Relaxed crystal structures

Li2PtO2 (C2/m), relaxed in r2SCAN:
{"group": "C2/m", "cell": {"a": 7.03, "b": 3.006, "c": 5.199, "beta": 105.99}, "sites": [["Pt", "2a", 0, 0, 0], ["Li", "4i", 0.3317, 0, 0.3416], ["O", "4i", 0.5984, 0, 0.272]]}

Li2AuO2 (I4/mmm), relaxed in r2SCAN:
{"group": "I4/mmm", "cell": {"a": 2.863, "c": 12.522}, "sites": [["Au", "2a", 0, 0, 0], ["Li", "4e", 0, 0, 0.3168], ["O", "4e", 0, 0, 0.1573]]}

Li2PbO2 (Imm2), relaxed in r2SCAN:
{"group": "Imm2", "cell": {"a": 3.25, "b": 10.446, "c": 3.561}, "sites": [["Pb", "2a", 0, 0, 0.187], ["O", "4d", 0, 0.3462, 0.4594], ["Li", "4d", 0, 0.2662, -0.038]]}

Li2AuO2 (C2/m), relaxed in r2SCAN:
{"group": "C2/m", "cell": {"a": 10.942, "b": 3.523, "c": 6.873, "beta": 120.81}, "sites": [["Au", "2a", 0, 0, 0], ["Au", "2c", 0, 0, 0.5], ["O", "4i", 0.1144, 0, 0.8441], ["O", "4i", 0.1885, 0, 0.2905], ["Li", "4i", 0.3017, 0, 0.1535], ["Li", "4i", 0.3129, 0, 0.6173]]}
